Relaxed structures: P-3m1 La2O3(01-11) on P-3m1 Ge2As2Te5(0001)

2 cells of La2O3(01-11) on 4 of Ge2As2Te5(0001), with [2-1-10] along [11-20]; the film is strained by +4.8% and +2.3% in the plane and −4.0% along its normal. The learned potential PET-MAD placed the film on the substrate, for up to three pairs of terminations. DFT then relaxed up to 6 Å on each side of the interface, with the rest of the substrate held and the rest of the film rigid, and the same atoms of each slab alone.

The interface (16 As, 16 Ge, 28 La, 42 O and 40 Te atoms), relaxed in r2SCAN+rVV10:
142
Lattice="4.111 0 0 0 14.241 0 0 0 64.8" pbc="T T F"
Te 2.057 1.187 6.6
Te 0.001 4.747 6.6
Te 2.057 8.308 6.6
Te 0.001 11.868 6.6
As 0.001 0.002 8.165
As 2.056 3.562 8.165
As 0.001 7.122 8.165
As 2.056 10.682 8.165
Te 0.004 2.375 9.991
Te 2.06 5.935 9.991
Te 0.004 9.495 9.991
Te 2.06 13.056 9.991
Ge 2.056 1.187 11.689
Ge 0 4.747 11.689
Ge 2.056 8.307 11.689
Ge 0 11.867 11.689
Te 0 0 13.462
Te 2.056 3.56 13.462
Te 0 7.12 13.462
Te 2.056 10.681 13.462
Ge 0 2.373 15.236
Ge 2.056 5.934 15.236
Ge 0 9.494 15.236
Ge 2.056 13.054 15.236
Te 2.056 1.187 16.937
Te 0 4.747 16.937
Te 2.056 8.307 16.937
Te 0 11.867 16.937
As 0 0 18.803
As 2.056 3.56 18.803
As 0 7.12 18.803
As 2.056 10.681 18.803
Te 0 2.373 20.337
Te 2.056 5.934 20.337
Te 0 9.494 20.337
Te 2.056 13.054 20.337
Te 2.056 1.187 23.473
Te 0 4.747 23.473
Te 2.056 8.307 23.473
Te 0 11.867 23.473
As 0 0 25.007
As 2.056 3.56 25.007
As 0 7.12 25.007
As 2.056 10.681 25.007
Te 0 2.373 26.873
Te 2.056 5.934 26.873
Te 0 9.494 26.873
Te 2.056 13.054 26.873
Ge 2.056 1.187 28.574
Ge 0 4.747 28.574
Ge 2.056 8.307 28.574
Ge 0 11.867 28.574
Te 0 0 30.348
Te 2.056 3.56 30.348
Te 0 7.12 30.348
Te 2.056 10.681 30.348
Ge 0 2.373 32.121
Ge 2.056 5.934 32.121
Ge 0 9.494 32.121
Ge 2.056 13.054 32.121
Te 0.057 4.759 33.827
Te 4.055 11.879 33.827
Te 2.044 1.168 33.856
Te 2.068 8.289 33.856
As 1.949 3.535 35.688
As 3.97 7.101 35.681
As 2.16 10.655 35.688
As 0.139 14.223 35.681
Te 2.004 5.861 37.227
Te 2.108 12.982 37.225
Te 0.07 2.395 37.273
Te 4.042 9.516 37.271
O 2.898 1.314 39.671
O 1.225 8.435 39.671
La 0.807 0.283 40.181
La 3.318 7.403 40.181
O 0.597 5.271 40.636
O 3.528 12.392 40.636
La 2.976 3.469 40.775
La 1.148 10.589 40.774
O 0.854 2.384 41.344
O 3.27 9.504 41.344
O 3.003 6.843 42.429
O 1.122 13.963 42.429
La 0.97 5.715 42.974
La 3.156 12.835 42.974
O 2.948 3.76 43.224
O 1.175 10.88 43.224
La 1.077 1.806 43.624
La 3.049 8.927 43.624
O 3.135 0.746 44.198
O 0.991 7.866 44.198
O 1.034 5.115 45.285
O 3.089 12.236 45.285
La 3.091 4.01 45.834
La 1.036 11.13 45.834
O 1.032 2.054 46.154
O 3.088 9.175 46.154
La 3.093 0.101 46.474
La 1.038 7.221 46.474
O 3.092 6.117 47.027
O 1.037 13.237 47.027
O 3.089 3.419 48.133
O 1.034 10.539 48.133
La 1.036 2.314 48.682
La 3.091 9.434 48.682
O 3.088 0.358 49.002
O 1.032 7.478 49.002
La 3.093 5.525 49.322
La 1.038 12.645 49.322
O 1.037 4.42 49.875
O 3.092 11.541 49.875
O 1.034 1.723 50.981
O 3.089 8.843 50.981
La 3.091 0.618 51.53
La 1.036 7.738 51.53
O 3.088 5.782 51.85
O 1.032 12.903 51.85
La 1.038 3.829 52.17
La 3.093 10.949 52.17
O 3.092 2.724 52.723
O 1.037 9.845 52.723
O 3.089 0.013 53.811
O 1.034 7.133 53.811
La 3.09 6.069 54.346
La 1.034 13.189 54.346
O 1.025 4.137 54.748
O 3.081 11.258 54.748
La 3.091 2.147 55.04
La 1.036 9.267 55.04
O 1.036 1.041 55.587
O 3.092 8.161 55.587
O 3.083 5.544 56.629
O 1.028 12.664 56.629
La 1.027 4.422 57.166
La 3.082 11.542 57.166
O 3.099 2.68 57.345
O 1.043 9.8 57.345
La 1.027 0.431 57.825
La 3.082 7.551 57.825
O 1.028 6.526 58.29
O 3.084 13.647 58.29

The strained slab of P-3m1 La2O3(01-11) alone (28 La and 42 O atoms), relaxed in r2SCAN+rVV10:
70
Lattice="4.111 0 0 0 14.241 0 0 0 32" pbc="T T F"
O 3.218 1.397 6.675
O 1.164 8.518 6.675
La 1.212 0.368 7.177
La 3.269 7.489 7.177
O 0.621 5.406 7.605
O 2.679 12.526 7.605
La 3.228 3.494 7.796
La 1.174 10.615 7.796
O 1.143 2.466 8.356
O 3.2 9.586 8.356
O 3.033 6.925 9.434
O 0.978 14.045 9.434
La 0.981 5.808 9.967
La 3.037 12.928 9.967
O 3.203 3.813 10.252
O 1.15 10.933 10.252
La 1.01 1.891 10.645
La 3.065 9.012 10.645
O 3.062 0.824 11.199
O 1.006 7.944 11.199
O 1.037 5.219 12.288
O 3.093 12.339 12.288
La 3.094 4.113 12.837
La 1.039 11.234 12.837
O 1.036 2.158 13.157
O 3.091 9.278 13.157
La 3.097 0.204 13.478
La 1.041 7.325 13.478
O 3.095 6.22 14.03
O 1.04 13.341 14.03
O 3.093 3.522 15.136
O 1.037 10.643 15.136
La 1.039 2.417 15.685
La 3.094 9.537 15.685
O 3.091 0.461 16.005
O 1.036 7.582 16.005
La 3.097 5.628 16.325
La 1.041 12.749 16.325
O 1.04 4.524 16.878
O 3.095 11.644 16.878
O 1.037 1.826 17.984
O 3.093 8.947 17.984
La 3.094 0.721 18.533
La 1.039 7.841 18.533
O 3.091 5.886 18.853
O 1.036 13.006 18.853
La 1.041 3.932 19.173
La 3.097 11.053 19.173
O 3.095 2.828 19.726
O 1.04 9.948 19.726
O 3.093 0.116 20.814
O 1.037 7.237 20.814
La 3.093 6.172 21.35
La 1.038 13.293 21.35
O 1.028 4.24 21.751
O 3.084 11.361 21.751
La 3.094 2.25 22.044
La 1.039 9.37 22.044
O 1.039 1.144 22.591
O 3.095 8.265 22.591
O 3.086 5.647 23.632
O 1.031 12.768 23.632
La 1.03 4.525 24.169
La 3.085 11.646 24.169
O 3.102 2.783 24.348
O 1.046 9.904 24.348
La 1.03 0.534 24.828
La 3.085 7.655 24.828
O 1.032 6.63 25.293
O 3.087 13.75 25.293
